Relaxed structures: Cmcm BaPdS2(010) on F-43m ZnSe(110)

3 cells of BaPdS2(010) on 5 of ZnSe(110), with [001] along [001]; the film is strained by +0.7% and −1.8% in the plane and +0.5% along its normal. The learned potential PET-MAD placed the film on the substrate, for up to three pairs of terminations. DFT then relaxed up to 6 Å on each side of the interface, with the rest of the substrate held and the rest of the film rigid, and the same atoms of each slab alone.

The interface (30 Ba, 30 Pd, 60 S, 50 Se and 50 Zn atoms), relaxed in r2SCAN+rVV10:
220
Lattice="0 5.6447 0 -19.9571 0 0 0 0 60.48" pbc="T T F"
Se -15.969 4.357 7.879
Se -11.977 4.357 7.879
Se -7.986 4.357 7.879
Se -3.995 4.357 7.879
Se -0.003 4.357 7.879
Zn -17.966 3.236 8.511
Zn -13.975 3.236 8.511
Zn -9.983 3.236 8.511
Zn -5.992 3.236 8.511
Zn -2 3.236 8.511
Zn -15.965 5.633 9.948
Zn -11.973 5.633 9.948
Zn -7.982 5.633 9.948
Zn -3.991 5.633 9.948
Zn 0.001 5.633 9.948
Se -17.962 1.408 10.049
Se -13.971 1.408 10.049
Se -9.979 1.408 10.049
Se -5.988 1.408 10.049
Se -1.996 1.408 10.049
Zn -17.96 2.833 12.047
Zn -13.969 2.833 12.047
Zn -9.977 2.833 12.047
Zn -5.986 2.833 12.047
Zn -1.994 2.833 12.047
Se -15.965 4.252 12.004
Se -11.974 4.252 12.004
Se -7.982 4.252 12.004
Se -3.991 4.252 12.004
Se 0 4.252 12.004
Zn -15.966 0 14.017
Zn -11.974 0 14.017
Zn -7.983 0 14.017
Zn -3.991 0 14.017
Zn 0 0 14.017
Se -17.961 1.411 14.017
Se -13.97 1.411 14.017
Se -9.979 1.411 14.017
Se -5.987 1.411 14.017
Se -1.996 1.411 14.017
Zn -17.961 2.822 16.013
Zn -13.97 2.822 16.013
Zn -9.979 2.822 16.013
Zn -5.987 2.822 16.013
Zn -1.996 2.822 16.013
Se -15.966 4.234 16.013
Se -11.974 4.234 16.013
Se -7.983 4.234 16.013
Se -3.991 4.234 16.013
Se 0 4.234 16.013
Zn -15.966 0 18.008
Zn -11.974 0 18.008
Zn -7.983 0 18.008
Zn -3.991 0 18.008
Zn 0 0 18.008
Se -17.961 1.411 18.008
Se -13.97 1.411 18.008
Se -9.979 1.411 18.008
Se -5.987 1.411 18.008
Se -1.996 1.411 18.008
Zn -17.961 2.822 20.004
Zn -13.97 2.822 20.004
Zn -9.979 2.822 20.004
Zn -5.987 2.822 20.004
Zn -1.996 2.822 20.004
Se -15.966 4.234 20.004
Se -11.974 4.234 20.004
Se -7.983 4.234 20.004
Se -3.991 4.234 20.004
Se 0 4.234 20.004
Se -17.962 1.415 21.965
Se -13.975 1.395 21.982
Se -9.988 1.413 21.964
Se -6.004 1.373 21.966
Se -1.988 1.373 21.967
Zn -19.94 5.614 22.045
Zn -15.976 5.636 22.026
Zn -11.975 5.636 22.025
Zn -8.009 5.613 22.045
Zn -3.996 5.629 21.98
Zn -13.98 2.805 23.942
Zn -17.937 2.86 23.934
Zn -10.02 2.859 23.932
Se -4 4.106 23.923
Zn -6.091 2.764 23.953
Zn -1.91 2.763 23.953
Se -8.002 4.225 24.088
Se 0 4.225 24.088
Se -15.926 4.265 24.074
Se -12.032 4.264 24.072
Zn -4.002 0.312 25.381
Se -17.942 1.205 25.688
Se -10.023 1.209 25.691
Zn -15.749 0.168 26.009
Zn -12.216 0.171 26
Se -6.028 1.432 25.965
Se -1.982 1.439 25.97
Se -13.982 1.79 26.116
Zn -7.978 5.613 26.179
Zn -0.036 5.616 26.175
Ba -4.017 2.536 28.242
Ba -17.245 2.751 28.191
Ba -10.75 2.751 28.191
S -19.275 5.141 28.433
S -8.719 5.143 28.432
S -15.613 5.364 28.536
S -12.378 5.364 28.538
S -5.712 5.14 28.817
S -2.329 5.14 28.82
Pd -13.995 1.113 29.594
Pd -13.996 3.948 29.617
Pd -7.317 0.926 29.71
Pd -0.721 0.924 29.71
Pd -7.315 3.734 29.714
Pd -0.725 3.733 29.711
S -19.001 2.341 30.714
S -8.996 2.34 30.715
S -15.534 2.52 30.709
S -12.46 2.522 30.712
S -5.77 2.321 30.814
S -2.269 2.317 30.814
Ba -17.396 5.29 31.281
Ba -10.606 5.295 31.282
Ba -4.024 5.228 31.388
Ba -13.999 2.419 33.441
Ba -7.347 2.419 33.441
Ba -0.694 2.419 33.441
S -15.722 5.227 34.04
S -9.07 5.227 34.04
S -2.417 5.227 34.04
S -18.93 5.26 34.042
S -12.278 5.26 34.042
S -5.626 5.26 34.042
Pd -17.325 1.005 35.07
Pd -10.672 1.005 35.07
Pd -4.02 1.005 35.07
Pd -17.325 3.827 35.06
Pd -10.673 3.827 35.06
Pd -4.02 3.827 35.06
S -18.932 2.438 36.089
S -15.721 2.401 36.089
S -12.28 2.438 36.089
S -9.068 2.401 36.089
S -5.627 2.438 36.089
S -2.416 2.401 36.089
Ba -13.999 5.242 36.689
Ba -7.347 5.242 36.689
Ba -0.695 5.242 36.689
Ba -17.325 2.419 38.803
Ba -10.673 2.419 38.803
Ba -4.021 2.419 38.803
S -19.048 5.227 39.402
S -12.396 5.227 39.402
S -5.744 5.227 39.402
S -15.604 5.26 39.404
S -8.952 5.26 39.404
S -2.3 5.26 39.404
Pd -13.998 1.005 40.432
Pd -7.346 1.005 40.432
Pd -0.694 1.005 40.432
Pd -13.999 3.827 40.422
Pd -7.346 3.827 40.422
Pd -0.694 3.827 40.422
S -19.047 2.401 41.451
S -15.606 2.438 41.451
S -12.394 2.401 41.451
S -8.953 2.438 41.451
S -5.742 2.401 41.451
S -2.301 2.438 41.451
Ba -17.326 5.242 42.051
Ba -10.673 5.242 42.051
Ba -4.021 5.242 42.051
Ba -13.999 2.419 44.165
Ba -7.347 2.419 44.165
Ba -0.694 2.419 44.165
S -15.722 5.227 44.764
S -9.07 5.227 44.764
S -2.417 5.227 44.764
S -18.93 5.26 44.766
S -12.278 5.26 44.766
S -5.626 5.26 44.766
Pd -17.325 1.005 45.794
Pd -10.672 1.005 45.794
Pd -4.02 1.005 45.794
Pd -17.325 3.827 45.784
Pd -10.673 3.827 45.784
Pd -4.02 3.827 45.784
S -18.932 2.438 46.813
S -15.721 2.401 46.813
S -12.28 2.438 46.813
S -9.068 2.401 46.813
S -5.627 2.438 46.813
S -2.416 2.401 46.813
Ba -13.999 5.242 47.413
Ba -7.347 5.242 47.413
Ba -0.695 5.242 47.413
Ba -17.323 2.413 49.528
Ba -10.671 2.413 49.528
Ba -4.018 2.413 49.528
S -19.049 5.244 50.118
S -15.607 5.24 50.115
S -12.397 5.244 50.118
S -8.954 5.24 50.115
S -5.745 5.244 50.118
S -2.302 5.24 50.115
Pd -14.002 1.009 51.188
Pd -7.349 1.009 51.188
Pd -0.697 1.009 51.188
Pd -14.002 3.825 51.183
Pd -7.35 3.825 51.183
Pd -0.698 3.825 51.183
S -19.06 2.42 52.235
S -15.598 2.418 52.235
S -12.408 2.42 52.235
S -8.946 2.418 52.235
S -5.755 2.42 52.235
S -2.293 2.418 52.235
Ba -17.329 5.237 52.591
Ba -10.677 5.237 52.591
Ba -4.024 5.237 52.591

The strained slab of Cmcm BaPdS2(010) alone (30 Ba, 30 Pd and 60 S atoms), relaxed in r2SCAN+rVV10:
120
Lattice="0 5.6447 0 -19.9571 0 0 0 0 38.4" pbc="T T F"
Ba -17.336 2.421 7.042
Ba -10.683 2.42 7.042
Ba -4.03 2.423 7.042
S -15.591 5.237 7.408
S -12.427 5.237 7.406
S -19.079 5.253 7.406
S -8.939 5.252 7.408
S -5.774 5.251 7.406
S -2.287 5.253 7.408
Pd -14.008 3.828 8.45
Pd -14.008 1.001 8.451
Pd -7.356 1.015 8.451
Pd -0.704 1.016 8.451
Pd -7.356 3.842 8.45
Pd -0.704 3.843 8.45
S -19.065 2.431 9.508
S -15.604 2.415 9.508
S -12.413 2.416 9.508
S -8.952 2.428 9.508
S -5.76 2.43 9.508
S -2.3 2.429 9.508
Ba -17.336 5.243 10.087
Ba -10.684 5.243 10.087
Ba -4.031 5.247 10.087
Ba -14.009 2.425 12.214
Ba -7.356 2.425 12.214
Ba -0.704 2.425 12.214
S -15.732 5.233 12.814
S -9.079 5.233 12.814
S -2.427 5.233 12.814
S -18.94 5.265 12.815
S -12.287 5.265 12.815
S -5.635 5.265 12.815
Pd -17.334 1.011 13.843
Pd -10.682 1.011 13.843
Pd -4.029 1.011 13.843
Pd -17.334 3.833 13.834
Pd -10.682 3.833 13.834
Pd -4.03 3.833 13.834
S -18.941 2.443 14.862
S -15.73 2.406 14.862
S -12.289 2.443 14.862
S -9.078 2.406 14.862
S -5.637 2.443 14.862
S -2.425 2.406 14.862
Ba -14.009 5.248 15.462
Ba -7.357 5.248 15.462
Ba -0.704 5.248 15.462
Ba -17.335 2.425 17.576
Ba -10.682 2.425 17.576
Ba -4.03 2.425 17.576
S -19.058 5.233 18.176
S -12.405 5.233 18.176
S -5.753 5.233 18.176
S -15.614 5.265 18.177
S -8.961 5.265 18.177
S -2.309 5.265 18.177
Pd -14.008 1.011 19.205
Pd -7.356 1.011 19.205
Pd -0.703 1.011 19.205
Pd -14.008 3.833 19.196
Pd -7.356 3.833 19.196
Pd -0.704 3.833 19.196
S -19.056 2.406 20.224
S -15.615 2.443 20.224
S -12.404 2.406 20.224
S -8.963 2.443 20.224
S -5.751 2.406 20.224
S -2.31 2.443 20.224
Ba -17.335 5.248 20.824
Ba -10.683 5.248 20.824
Ba -4.03 5.248 20.824
Ba -14.009 2.425 22.938
Ba -7.356 2.425 22.938
Ba -0.704 2.425 22.938
S -15.732 5.233 23.538
S -9.079 5.233 23.538
S -2.427 5.233 23.538
S -18.94 5.265 23.539
S -12.287 5.265 23.539
S -5.635 5.265 23.539
Pd -17.334 1.011 24.567
Pd -10.682 1.011 24.567
Pd -4.029 1.011 24.567
Pd -17.334 3.833 24.558
Pd -10.682 3.833 24.558
Pd -4.03 3.833 24.558
S -18.941 2.443 25.586
S -15.73 2.406 25.586
S -12.289 2.443 25.586
S -9.078 2.406 25.586
S -5.637 2.443 25.586
S -2.425 2.406 25.586
Ba -14.009 5.248 26.186
Ba -7.357 5.248 26.186
Ba -0.704 5.248 26.186
Ba -17.332 2.418 28.302
Ba -10.68 2.418 28.302
Ba -4.027 2.418 28.302
S -19.059 5.249 28.891
S -15.616 5.246 28.889
S -12.406 5.249 28.891
S -8.964 5.246 28.889
S -5.754 5.249 28.891
S -2.311 5.246 28.889
Pd -14.011 1.015 29.962
Pd -7.359 1.015 29.962
Pd -0.706 1.015 29.962
Pd -14.012 3.831 29.956
Pd -7.359 3.831 29.956
Pd -0.707 3.831 29.956
S -19.069 2.426 31.008
S -15.607 2.424 31.008
S -12.417 2.426 31.008
S -8.955 2.424 31.008
S -5.765 2.426 31.008
S -2.303 2.424 31.008
Ba -17.339 5.243 31.365
Ba -10.686 5.243 31.365
Ba -4.034 5.243 31.365
